Relaxed structures from a DFT study of a vacancy of N at the 180° domain wall on (10-10) in wurtzite GaN

They can include metastable forms and reference structures, such as a clean host or a free molecule. Learned potentials proposed many of the starting structures, and made any amorphous part.

The defect with the wall at one place (Ga108N107, charge +3), relaxed in r2SCAN+rVV10:
215
Lattice="10.3488 0 0 0 9.5308 0 0.0003 1.5883 24.8542" pbc="T T T"
N 2.858 2.296 0.966
Ga 4.84 2.296 0.975
N 8.033 2.296 0.966
Ga 10.015 2.296 0.973
N 2.858 5.473 0.965
Ga 4.84 5.473 0.974
N 8.034 5.473 0.964
Ga 10.015 5.473 0.971
N 2.858 8.65 0.966
Ga 4.84 8.649 0.974
N 8.033 8.65 0.966
Ga 10.015 8.649 0.973
Ga 2.234 0.707 1.847
Ga 7.409 0.707 1.846
Ga 2.234 3.884 1.846
Ga 7.409 3.885 1.846
Ga 2.234 7.061 1.846
Ga 7.409 7.061 1.846
N 0.293 0.707 1.859
N 5.468 0.707 1.86
N 0.293 3.885 1.858
N 5.468 3.884 1.859
N 0.293 7.061 1.858
N 5.468 7.061 1.859
N 2.873 0.707 3.69
Ga 4.821 0.707 3.701
N 8.048 0.707 3.689
Ga 9.996 0.707 3.701
N 2.873 3.884 3.689
Ga 4.821 3.884 3.701
N 8.048 3.884 3.689
Ga 9.996 3.884 3.701
N 2.873 7.061 3.689
Ga 4.821 7.061 3.701
N 8.048 7.061 3.689
Ga 9.996 7.06 3.701
N 0.286 2.296 4.609
Ga 2.234 2.296 4.598
N 5.461 2.296 4.609
Ga 7.408 2.296 4.598
N 0.286 5.473 4.61
Ga 2.234 5.473 4.599
N 5.46 5.473 4.609
Ga 7.408 5.473 4.598
N 0.286 8.649 4.61
Ga 2.234 8.649 4.599
N 5.46 8.649 4.609
Ga 7.408 8.649 4.598
N 2.88 2.295 6.439
N 8.055 2.295 6.438
N 2.88 5.473 6.44
N 8.055 5.473 6.439
N 2.88 8.648 6.44
N 8.055 8.649 6.439
Ga 4.822 2.295 6.453
Ga 9.997 2.295 6.453
Ga 4.822 5.473 6.454
Ga 9.997 5.473 6.455
Ga 4.822 8.648 6.453
Ga 9.997 8.648 6.455
N 0.271 0.707 7.335
Ga 2.253 0.707 7.325
N 5.446 0.707 7.333
Ga 7.428 0.707 7.324
N 0.271 3.884 7.335
Ga 2.253 3.884 7.326
N 5.446 3.884 7.333
Ga 7.428 3.884 7.324
N 0.27 7.061 7.339
Ga 2.253 7.061 7.329
N 5.446 7.061 7.334
Ga 7.428 7.061 7.326
Ga 0.329 0.707 9.277
N 2.31 0.706 9.268
Ga 5.503 0.706 9.275
N 7.485 0.706 9.266
Ga 0.329 3.884 9.277
N 2.31 3.884 9.268
Ga 5.503 3.884 9.275
N 7.485 3.884 9.266
Ga 0.328 7.06 9.282
N 2.309 7.061 9.272
Ga 5.503 7.061 9.277
N 7.486 7.061 9.268
Ga 2.936 2.295 10.144
Ga 8.107 2.295 10.145
Ga 2.934 5.472 10.15
Ga 8.107 5.472 10.149
Ga 2.934 8.65 10.15
Ga 8.107 8.649 10.149
N 4.876 2.295 10.161
N 10.049 2.295 10.166
N 4.875 5.472 10.162
N 10.05 5.468 10.171
N 4.875 8.65 10.162
N 10.05 8.652 10.171
Ga 0.357 2.295 11.995
N 2.298 2.295 11.99
Ga 5.522 2.295 11.998
N 7.469 2.295 11.99
Ga 0.353 5.475 12.004
N 2.296 5.47 11.996
Ga 5.523 5.473 11.999
N 7.471 5.471 11.994
Ga 0.353 8.646 12.004
Ga 5.523 8.648 11.999
N 2.296 8.651 11.996
N 7.471 8.651 11.994
Ga 2.932 3.882 12.902
N 4.883 3.883 12.914
Ga 8.102 3.882 12.897
N 10.054 3.87 12.927
Ga 2.935 7.061 12.907
N 4.882 7.061 12.91
Ga 8.103 7.061 12.907
N 10.054 7.061 12.915
Ga 2.932 10.24 12.902
N 4.883 10.238 12.914
Ga 8.102 10.239 12.897
N 10.054 10.251 12.928
Ga 0.352 3.898 14.741
Ga 5.516 3.886 14.744
N 7.488 3.881 14.746
Ga 0.351 7.061 14.739
N 2.294 7.061 14.745
Ga 5.517 7.061 14.743
N 7.469 7.061 14.744
Ga 0.353 10.223 14.741
Ga 5.516 10.236 14.744
N 7.488 10.241 14.746
N 2.284 3.874 14.75
N 2.284 10.248 14.75
Ga 2.948 2.296 15.66
N 4.891 2.296 15.661
Ga 8.057 2.296 15.661
Ga 2.933 5.476 15.666
N 4.881 5.47 15.659
Ga 8.101 5.481 15.667
N 10.053 5.461 15.667
Ga 2.932 8.646 15.666
Ga 8.101 8.642 15.667
N 4.881 8.652 15.659
N 10.053 8.661 15.667
Ga 0.349 2.296 17.503
N 2.282 2.296 17.481
Ga 5.515 2.296 17.498
N 7.486 2.296 17.491
Ga 0.35 5.479 17.501
N 2.293 5.474 17.495
Ga 5.515 5.474 17.498
N 7.464 5.473 17.495
Ga 0.35 8.643 17.501
N 2.293 8.648 17.495
Ga 5.515 8.648 17.498
N 7.464 8.649 17.495
Ga 2.931 3.889 18.411
N 4.88 3.88 18.41
Ga 8.101 3.893 18.414
N 10.051 3.877 18.39
Ga 2.933 7.061 18.415
N 4.879 7.061 18.412
Ga 8.101 7.061 18.414
N 10.051 7.061 18.409
Ga 2.931 10.233 18.411
N 4.88 10.242 18.41
Ga 8.101 10.229 18.414
N 10.051 10.245 18.39
Ga 0.344 3.88 20.248
N 2.29 3.882 20.241
N 7.465 3.883 20.243
Ga 0.341 7.061 20.247
N 2.289 7.061 20.246
Ga 5.515 7.061 20.25
N 7.464 7.061 20.247
Ga 0.344 10.242 20.248
N 2.29 10.24 20.241
N 7.465 10.239 20.243
Ga 5.514 3.884 20.25
Ga 5.514 10.238 20.25
Ga 2.935 2.296 21.154
N 4.879 2.296 21.164
Ga 8.107 2.296 21.154
N 10.053 2.296 21.158
Ga 2.933 5.473 21.153
N 4.878 5.472 21.163
Ga 8.106 5.473 21.154
N 10.053 5.469 21.154
Ga 2.933 8.649 21.153
Ga 8.106 8.65 21.154
N 4.878 8.65 21.163
N 10.053 8.653 21.154
Ga 0.343 2.296 23.003
N 2.284 2.296 22.992
Ga 5.518 2.296 23.006
N 7.459 2.296 22.992
Ga 0.343 5.471 23.001
N 2.284 5.472 22.992
Ga 5.517 5.472 23.004
N 7.459 5.472 22.993
Ga 5.517 8.65 23.004
Ga 0.343 8.651 23.001
N 2.284 8.65 22.992
N 7.458 8.65 22.992
Ga 2.913 3.884 23.877
N 4.894 3.884 23.887
Ga 8.087 3.884 23.877
N 10.068 3.884 23.884
Ga 2.912 7.061 23.876
N 4.893 7.061 23.885
Ga 8.087 7.061 23.876
N 10.067 7.061 23.88
Ga 2.913 10.238 23.877
N 4.893 10.238 23.887
Ga 8.087 10.238 23.877
N 10.068 10.238 23.884

The defect with the wall at one place (Ga108N107, charge +3), relaxed in r2SCAN+rVV10:
215
Lattice="10.3488 0 0 0 9.5308 0 0.0003 1.5883 24.8542" pbc="T T T"
N 2.858 2.294 0.973
Ga 4.841 2.294 0.981
N 8.035 2.294 0.976
Ga 10.016 2.294 0.987
N 2.858 5.471 0.971
Ga 4.84 5.471 0.98
N 8.034 5.471 0.973
Ga 10.014 5.471 0.982
N 2.858 8.649 0.971
Ga 4.84 8.649 0.98
N 8.034 8.649 0.973
Ga 10.014 8.648 0.982
Ga 2.237 7.06 1.849
Ga 7.408 7.06 1.849
N 0.293 0.702 1.876
Ga 2.237 0.706 1.854
N 5.468 0.705 1.867
Ga 7.41 0.706 1.854
N 0.293 3.886 1.876
Ga 2.237 3.883 1.854
N 5.468 3.883 1.867
Ga 7.41 3.883 1.854
N 0.294 7.06 1.871
N 5.467 7.06 1.866
N 2.872 0.705 3.699
Ga 4.82 0.707 3.704
N 8.048 0.704 3.701
Ga 9.99 0.709 3.709
N 2.872 3.884 3.699
Ga 4.82 3.882 3.704
N 8.048 3.885 3.701
Ga 9.99 3.88 3.708
N 2.874 7.06 3.695
Ga 4.821 7.06 3.702
N 8.045 7.06 3.695
Ga 9.987 7.06 3.7
N 0.289 2.294 4.62
Ga 2.24 2.295 4.612
N 5.461 2.295 4.615
Ga 7.408 2.295 4.612
N 0.289 5.484 4.633
Ga 2.241 5.473 4.602
N 5.461 5.472 4.619
Ga 7.411 5.474 4.606
N 0.289 8.635 4.633
Ga 2.241 8.647 4.601
N 5.461 8.648 4.619
Ga 7.411 8.646 4.606
N 2.874 2.295 6.449
Ga 4.826 2.295 6.448
Ga 9.992 2.295 6.444
Ga 4.829 5.469 6.449
Ga 9.989 5.453 6.444
Ga 4.828 8.651 6.449
Ga 9.989 8.666 6.444
N 8.05 2.295 6.45
N 2.856 5.474 6.451
N 8.058 5.481 6.455
N 2.856 8.646 6.45
N 8.058 8.639 6.455
N 0.291 0.695 7.372
Ga 2.243 0.714 7.373
N 5.462 0.704 7.365
Ga 7.41 0.711 7.372
N 0.291 3.894 7.372
Ga 2.243 3.875 7.373
N 5.462 3.886 7.365
Ga 7.41 3.879 7.372
Ga 2.295 7.06 7.366
N 5.452 7.06 7.366
Ga 7.396 7.06 7.366
N 2.879 0.707 9.2
Ga 4.828 0.708 9.204
N 8.05 0.708 9.201
Ga 9.993 0.713 9.207
N 2.879 3.883 9.2
Ga 4.828 3.882 9.204
N 8.05 3.882 9.201
Ga 9.993 3.877 9.207
N 2.858 7.06 9.197
Ga 4.83 7.06 9.205
N 8.061 7.06 9.187
Ga 9.992 7.06 9.213
N 0.293 2.295 10.115
Ga 2.243 2.295 10.12
N 5.465 2.295 10.118
Ga 7.41 2.295 10.121
N 0.292 5.479 10.096
Ga 2.243 5.463 10.12
N 5.464 5.475 10.116
Ga 7.412 5.466 10.117
N 0.292 8.642 10.096
N 5.464 8.646 10.116
Ga 2.243 8.658 10.12
Ga 7.412 8.655 10.117
N 2.879 5.473 11.948
N 8.053 5.474 11.947
N 2.879 8.648 11.948
N 8.053 8.647 11.947
N 2.88 2.295 11.952
Ga 4.829 2.295 11.955
N 8.054 2.295 11.951
Ga 10.002 2.295 11.953
Ga 4.83 5.472 11.956
Ga 9.999 5.476 11.955
Ga 4.83 8.649 11.956
Ga 9.999 8.645 11.955
N 0.291 3.887 12.86
Ga 2.238 3.884 12.86
N 5.465 3.884 12.868
Ga 7.41 3.883 12.859
N 0.291 7.06 12.864
Ga 2.237 7.06 12.86
N 5.464 7.06 12.87
Ga 7.408 7.061 12.86
N 0.291 10.233 12.86
Ga 2.238 10.238 12.86
N 5.465 10.236 12.868
Ga 7.41 10.238 12.859
N 2.885 3.884 14.698
Ga 4.827 3.884 14.71
N 8.06 3.884 14.697
Ga 10.001 3.885 14.707
N 2.885 7.061 14.698
Ga 4.826 7.06 14.712
N 8.06 7.06 14.697
Ga 10 7.06 14.71
N 2.885 10.237 14.698
Ga 4.827 10.237 14.71
N 8.06 10.236 14.697
Ga 10.001 10.236 14.707
N 0.277 2.295 15.586
Ga 2.257 2.295 15.581
N 5.451 2.295 15.591
Ga 7.431 2.295 15.581
N 0.276 5.472 15.589
Ga 2.257 5.472 15.582
N 5.45 5.472 15.592
Ga 7.431 5.472 15.583
N 0.276 8.649 15.589
Ga 2.257 8.649 15.583
N 5.45 8.649 15.592
Ga 7.431 8.649 15.583
Ga 0.329 2.295 17.531
N 2.31 2.295 17.524
Ga 5.504 2.295 17.533
N 7.486 2.295 17.525
Ga 0.329 5.472 17.533
N 2.311 5.472 17.525
Ga 5.504 5.471 17.534
N 7.486 5.472 17.526
Ga 0.329 8.649 17.533
N 2.311 8.649 17.525
Ga 5.504 8.649 17.534
N 7.486 8.649 17.526
Ga 2.935 3.883 18.405
N 4.876 3.883 18.419
Ga 8.11 3.883 18.406
N 10.051 3.883 18.417
Ga 2.935 7.06 18.406
N 4.877 7.06 18.419
Ga 8.11 7.06 18.406
N 10.051 7.06 18.418
Ga 2.935 10.238 18.405
N 4.876 10.237 18.419
Ga 8.11 10.237 18.406
N 10.051 10.238 18.417
N 2.296 3.883 20.248
N 7.471 3.883 20.248
N 2.296 7.06 20.248
N 7.471 7.06 20.249
N 2.296 10.237 20.248
N 7.471 10.237 20.249
Ga 0.348 3.883 20.26
Ga 5.523 3.883 20.261
Ga 0.348 7.059 20.261
Ga 5.523 7.06 20.261
Ga 0.348 10.237 20.26
Ga 5.523 10.237 20.261
Ga 2.936 2.295 21.157
N 4.884 2.295 21.169
Ga 8.11 2.295 21.158
N 10.058 2.295 21.169
Ga 2.936 5.471 21.157
N 4.884 5.471 21.169
Ga 8.11 5.471 21.158
N 10.058 5.471 21.169
Ga 2.936 8.649 21.157
N 4.884 8.649 21.168
Ga 8.11 8.649 21.158
N 10.058 8.649 21.168
Ga 0.347 2.295 23.014
N 2.289 2.295 22.998
Ga 5.522 2.295 23.013
N 7.464 2.295 22.999
Ga 0.347 5.47 23.014
N 2.289 5.471 22.998
Ga 5.522 5.471 23.013
N 7.464 5.47 22.999
Ga 0.347 8.648 23.013
N 2.289 8.648 22.997
Ga 5.522 8.648 23.012
N 7.464 8.648 22.998
Ga 2.916 3.883 23.885
N 4.898 3.883 23.894
Ga 8.091 3.883 23.888
N 10.074 3.883 23.899
Ga 2.916 7.06 23.883
N 4.898 7.06 23.892
Ga 8.091 7.059 23.885
N 10.073 7.06 23.894
Ga 2.916 10.237 23.883
N 4.898 10.237 23.892
Ga 8.091 10.237 23.885
N 10.073 10.237 23.895

The defect with the wall at one place (Ga108N107, charge +3), relaxed in r2SCAN+rVV10:
215
Lattice="10.3488 0 0 0 9.5308 0 0.0003 1.5883 24.8542" pbc="T T T"
N 2.849 2.295 0.969
Ga 4.827 2.295 0.975
N 8.023 2.295 0.969
Ga 10.001 2.295 0.975
N 2.849 5.472 0.968
Ga 4.827 5.472 0.975
N 8.023 5.472 0.969
Ga 10.001 5.473 0.975
N 2.849 8.649 0.968
Ga 4.827 8.649 0.975
N 8.024 8.649 0.968
Ga 10.001 8.649 0.974
Ga 2.22 0.707 1.836
Ga 7.394 0.707 1.836
Ga 2.22 3.884 1.836
Ga 7.394 3.884 1.836
Ga 2.22 7.061 1.836
Ga 7.394 7.061 1.836
N 0.282 0.707 1.858
N 5.456 0.707 1.86
N 0.282 3.883 1.858
N 5.456 3.884 1.859
N 0.282 7.061 1.858
N 5.456 7.061 1.859
N 2.86 0.707 3.689
Ga 4.804 0.707 3.686
N 8.034 0.707 3.688
Ga 9.978 0.707 3.682
N 2.859 3.884 3.688
Ga 4.804 3.883 3.685
N 8.034 3.884 3.688
Ga 9.978 3.882 3.682
N 2.859 7.06 3.688
Ga 4.804 7.061 3.685
N 8.034 7.061 3.688
Ga 9.978 7.062 3.682
N 0.272 2.295 4.603
Ga 2.217 2.296 4.572
N 5.445 2.295 4.605
Ga 7.389 2.295 4.573
N 0.272 5.472 4.599
Ga 2.217 5.472 4.573
N 5.444 5.472 4.604
Ga 7.388 5.472 4.572
N 0.272 8.65 4.603
Ga 2.217 8.648 4.572
N 5.445 8.649 4.605
Ga 7.389 8.649 4.573
N 2.867 2.297 6.434
Ga 4.807 2.296 6.427
N 8.039 2.296 6.433
Ga 9.973 2.291 6.418
N 2.865 5.472 6.435
Ga 4.806 5.472 6.426
N 8.037 5.472 6.432
Ga 9.97 5.472 6.41
N 2.867 8.648 6.434
Ga 4.807 8.648 6.427
N 8.039 8.649 6.433
Ga 9.973 8.653 6.418
N 0.255 0.707 7.326
Ga 2.236 0.707 7.278
N 5.431 0.707 7.327
Ga 7.407 0.707 7.284
N 0.255 3.884 7.312
Ga 2.24 3.884 7.288
N 5.43 3.885 7.326
Ga 7.407 3.884 7.288
N 0.255 7.06 7.312
Ga 2.24 7.06 7.288
N 5.43 7.059 7.326
Ga 7.407 7.06 7.288
Ga 0.342 0.707 9.231
Ga 5.508 0.707 9.24
Ga 0.314 3.912 9.207
Ga 5.503 3.895 9.241
Ga 0.314 7.032 9.207
Ga 5.503 7.049 9.241
N 2.306 0.707 9.257
N 7.487 0.707 9.259
N 2.289 3.884 9.269
N 7.484 3.886 9.261
N 2.289 7.06 9.269
N 7.484 7.059 9.261
Ga 2.96 2.293 10.08
N 4.883 2.297 10.148
Ga 8.088 2.296 10.108
Ga 2.938 5.472 10.126
Ga 8.098 5.472 10.127
N 4.883 8.647 10.148
Ga 8.088 8.648 10.108
Ga 2.96 8.651 10.08
N 10.039 2.284 10.155
N 4.875 5.472 10.163
N 10.047 5.472 10.17
N 10.039 8.66 10.155
Ga 0.49 2.592 11.808
Ga 0.49 8.352 11.808
N 2.327 2.297 11.99
Ga 5.48 2.327 11.97
N 7.476 2.311 11.979
Ga 0.36 5.472 11.986
N 2.298 5.472 11.995
Ga 5.538 5.472 11.98
N 7.487 5.472 11.991
N 2.327 8.648 11.99
Ga 5.48 8.617 11.97
N 7.476 8.633 11.979
Ga 2.97 3.911 12.936
N 4.902 3.893 12.917
Ga 8.095 3.894 12.92
N 10.059 3.875 12.927
Ga 2.97 7.033 12.936
Ga 8.095 7.05 12.92
N 4.902 7.051 12.917
N 10.059 7.069 12.927
Ga 2.944 10.237 12.915
N 4.909 10.237 12.913
Ga 7.687 10.237 12.911
N 2.317 3.886 14.748
N 7.492 3.883 14.745
N 2.317 7.058 14.748
N 7.493 7.061 14.745
Ga 0.384 3.896 14.774
Ga 5.543 3.893 14.764
Ga 0.384 7.048 14.774
Ga 5.543 7.051 14.764
N 2.331 10.238 14.754
Ga 5.485 10.238 14.799
N 7.484 10.237 14.765
Ga 0.492 10.237 15.132
Ga 2.974 2.332 15.703
N 4.905 2.306 15.673
Ga 8.104 2.312 15.693
N 10.062 2.309 15.662
Ga 2.958 5.472 15.697
N 4.901 5.472 15.665
Ga 8.121 5.472 15.688
N 10.073 5.472 15.659
Ga 2.974 8.612 15.703
N 4.905 8.638 15.673
Ga 8.104 8.633 15.693
N 10.062 8.635 15.662
N 2.302 2.295 17.499
Ga 5.535 2.298 17.539
N 7.484 2.295 17.501
Ga 0.362 5.472 17.524
N 2.305 5.472 17.501
Ga 5.532 5.472 17.525
N 7.48 5.472 17.496
N 2.302 8.649 17.499
Ga 5.535 8.646 17.539
N 7.484 8.649 17.501
Ga 0.362 2.318 17.584
Ga 0.362 8.626 17.584
Ga 2.947 3.889 18.446
N 4.891 3.885 18.417
Ga 8.107 3.889 18.442
N 10.057 3.897 18.422
N 10.057 7.048 18.422
Ga 2.947 7.055 18.446
N 4.891 7.059 18.417
Ga 8.107 7.055 18.442
Ga 2.949 10.237 18.443
N 4.891 10.237 18.415
Ga 8.113 10.237 18.442
N 10.065 10.237 18.413
N 2.297 10.237 20.249
Ga 0.35 3.888 20.286
N 2.296 3.884 20.252
Ga 5.522 3.885 20.278
N 7.47 3.884 20.252
Ga 0.35 7.056 20.286
N 2.296 7.06 20.252
Ga 5.522 7.059 20.278
N 7.47 7.06 20.252
Ga 0.351 10.237 20.286
Ga 5.523 10.237 20.278
N 7.472 10.237 20.251
Ga 2.941 2.295 21.177
N 4.883 2.295 21.166
Ga 8.112 2.296 21.176
N 10.057 2.296 21.165
Ga 2.941 5.472 21.179
N 4.883 5.472 21.168
Ga 8.11 5.472 21.178
N 10.055 5.472 21.171
Ga 2.941 8.649 21.177
N 4.883 8.649 21.166
Ga 8.112 8.648 21.176
N 10.057 8.648 21.165
Ga 0.346 2.295 23.023
N 2.284 2.295 22.995
Ga 5.52 2.295 23.022
N 7.459 2.295 22.995
Ga 0.346 5.472 23.027
N 2.284 5.472 22.997
Ga 5.52 5.472 23.023
N 7.458 5.472 22.997
Ga 0.346 8.649 23.023
N 2.284 8.649 22.995
Ga 5.52 8.649 23.022
N 7.459 8.649 22.996
Ga 2.914 3.883 23.886
N 4.891 3.883 23.887
Ga 8.086 3.883 23.885
N 10.065 3.883 23.887
Ga 2.914 7.061 23.885
N 4.891 7.061 23.887
Ga 8.086 7.061 23.886
N 10.065 7.061 23.887
Ga 2.914 10.237 23.885
N 4.891 10.237 23.887
Ga 8.087 10.237 23.885
N 10.065 10.238 23.886

The defect with the wall at one place (Ga108N107, charge +3), relaxed in r2SCAN+rVV10:
215
Lattice="10.3488 0 0 0 9.5308 0 0.0003 1.5883 24.8542" pbc="T T T"
N 2.858 2.296 0.968
Ga 4.836 2.295 0.979
N 8.032 2.295 0.967
Ga 10.012 2.295 0.979
N 2.858 5.472 0.968
Ga 4.836 5.472 0.979
N 8.032 5.472 0.966
Ga 10.012 5.472 0.978
N 2.858 8.649 0.968
Ga 4.836 8.649 0.98
N 8.032 8.649 0.967
Ga 10.012 8.648 0.979
Ga 2.232 0.707 1.849
Ga 7.407 0.707 1.847
Ga 2.232 3.884 1.85
Ga 7.407 3.884 1.847
Ga 2.232 7.06 1.85
Ga 7.407 7.061 1.847
N 0.293 0.707 1.86
N 5.468 0.707 1.86
N 0.293 3.884 1.861
N 5.467 3.884 1.861
N 0.293 7.06 1.861
N 5.467 7.06 1.861
N 2.873 0.707 3.69
Ga 4.818 0.706 3.704
N 8.048 0.707 3.688
Ga 9.994 0.706 3.704
N 2.873 3.884 3.691
Ga 4.818 3.884 3.705
N 8.048 3.884 3.688
Ga 9.994 3.884 3.705
N 2.873 7.06 3.691
Ga 4.818 7.06 3.705
N 8.048 7.06 3.688
Ga 9.994 7.059 3.705
N 0.287 2.295 4.61
Ga 2.236 2.295 4.606
N 5.462 2.295 4.609
Ga 7.41 2.296 4.601
N 0.287 5.472 4.614
Ga 2.236 5.472 4.609
N 5.462 5.472 4.61
Ga 7.41 5.472 4.603
N 0.287 8.648 4.609
Ga 2.236 8.649 4.606
N 5.462 8.649 4.609
Ga 7.41 8.649 4.601
N 2.872 2.295 6.443
Ga 4.821 2.295 6.448
N 8.047 2.296 6.438
Ga 9.997 2.296 6.448
N 2.871 5.472 6.447
N 8.048 5.472 6.44
N 2.872 8.649 6.443
Ga 4.821 8.648 6.448
N 8.047 8.648 6.438
Ga 9.996 8.648 6.448
Ga 4.82 5.472 6.45
Ga 9.997 5.472 6.454
Ga 7.399 0.707 7.34
Ga 7.401 3.884 7.346
Ga 7.401 7.059 7.346
N 0.286 0.706 7.361
Ga 2.231 0.707 7.351
N 5.455 0.706 7.363
N 0.283 3.88 7.371
Ga 2.228 3.882 7.355
N 5.456 3.883 7.363
N 0.283 7.063 7.371
Ga 2.228 7.062 7.355
N 5.456 7.061 7.363
N 2.874 0.707 9.199
Ga 4.817 0.706 9.206
N 8.05 0.707 9.179
Ga 9.985 0.706 9.192
N 2.872 3.877 9.2
Ga 4.815 3.882 9.205
N 8.049 3.886 9.186
Ga 9.985 3.886 9.21
N 2.872 7.067 9.2
Ga 4.815 7.062 9.205
N 8.049 7.058 9.186
Ga 9.985 7.058 9.21
N 0.253 2.284 10.103
Ga 2.238 2.291 10.081
N 5.449 2.295 10.088
Ga 7.424 2.295 10.056
N 0.268 5.472 10.09
Ga 2.249 5.472 10.077
N 5.438 5.472 10.084
Ga 7.415 5.472 10.069
N 5.449 8.649 10.088
Ga 7.424 8.649 10.057
N 0.254 8.659 10.103
Ga 2.238 8.653 10.082
Ga 0.311 2.271 12.037
N 2.282 2.281 12.037
Ga 5.509 2.295 12.021
N 7.519 2.291 12.009
Ga 0.333 5.472 12.023
N 2.308 5.473 12.025
Ga 5.497 5.472 12.023
N 7.481 5.473 12.016
Ga 5.509 8.649 12.021
Ga 0.311 8.674 12.037
N 2.282 8.665 12.037
N 7.519 8.654 12.009
Ga 2.93 3.884 12.905
N 4.875 3.877 12.909
Ga 8.107 3.893 12.903
N 10.048 3.868 12.92
Ga 2.93 7.061 12.904
N 4.875 7.067 12.909
Ga 8.107 7.052 12.903
N 10.048 7.076 12.92
Ga 2.952 10.238 12.902
N 4.889 10.238 12.91
Ga 8.098 10.238 12.882
N 2.299 3.884 14.746
N 7.468 3.884 14.74
N 2.299 7.061 14.746
N 7.468 7.061 14.74
N 2.296 10.238 14.737
Ga 5.534 10.238 14.747
N 7.505 10.238 14.723
Ga 0.358 3.891 14.755
Ga 5.523 3.885 14.751
Ga 0.359 7.054 14.755
Ga 5.523 7.06 14.751
Ga 0.378 10.238 14.804
N 10.055 2.292 15.645
N 10.055 8.653 15.645
Ga 2.94 2.304 15.662
N 4.888 2.29 15.657
Ga 8.103 2.304 15.658
Ga 2.934 5.473 15.663
N 4.881 5.472 15.659
Ga 8.101 5.473 15.659
N 10.053 5.473 15.659
Ga 2.939 8.641 15.662
Ga 8.102 8.641 15.658
N 4.888 8.655 15.657
Ga 0.347 2.295 17.506
N 2.292 2.294 17.491
Ga 5.518 2.294 17.5
N 7.467 2.293 17.488
Ga 0.343 5.472 17.498
N 2.29 5.472 17.495
Ga 5.516 5.472 17.499
N 7.464 5.472 17.493
Ga 0.347 8.65 17.506
Ga 5.517 8.65 17.5
N 2.292 8.65 17.491
N 7.466 8.651 17.488
Ga 2.928 3.885 18.41
N 4.876 3.883 18.412
Ga 8.099 3.884 18.408
N 10.049 3.882 18.407
Ga 2.928 7.06 18.41
N 4.876 7.062 18.412
Ga 8.099 7.061 18.407
N 10.049 7.063 18.407
Ga 2.93 10.238 18.411
N 4.877 10.238 18.414
Ga 8.102 10.238 18.408
N 10.051 10.238 18.41
Ga 0.336 3.883 20.248
N 2.285 3.883 20.245
Ga 5.511 3.883 20.25
N 7.46 3.883 20.244
Ga 0.336 7.061 20.248
N 2.285 7.061 20.245
Ga 5.511 7.06 20.25
N 7.46 7.061 20.244
N 2.285 10.238 20.245
N 7.46 10.237 20.244
Ga 0.337 10.237 20.251
Ga 5.511 10.237 20.251
Ga 8.101 5.472 21.15
Ga 2.928 2.295 21.152
N 4.873 2.295 21.166
Ga 8.102 2.295 21.151
N 10.048 2.295 21.164
Ga 2.927 5.472 21.151
N 4.873 5.472 21.165
N 10.047 5.472 21.162
Ga 2.928 8.649 21.152
N 4.873 8.649 21.166
Ga 8.102 8.649 21.151
N 10.048 8.649 21.164
Ga 0.339 2.295 23.006
N 2.278 2.295 22.995
Ga 5.513 2.295 23.007
N 7.453 2.295 22.994
Ga 0.338 5.472 23.004
N 2.278 5.472 22.994
Ga 5.513 5.472 23.006
N 7.453 5.472 22.993
Ga 0.339 8.648 23.006
N 2.278 8.649 22.995
Ga 5.513 8.648 23.007
N 7.453 8.649 22.994
Ga 2.908 3.884 23.876
N 4.888 3.884 23.888
Ga 8.084 3.884 23.875
N 10.063 3.884 23.887
Ga 2.908 7.06 23.876
N 4.888 7.06 23.888
Ga 8.084 7.06 23.875
N 10.062 7.06 23.887
Ga 2.909 10.237 23.877
N 4.888 10.237 23.888
Ga 8.084 10.237 23.875
N 10.063 10.237 23.887
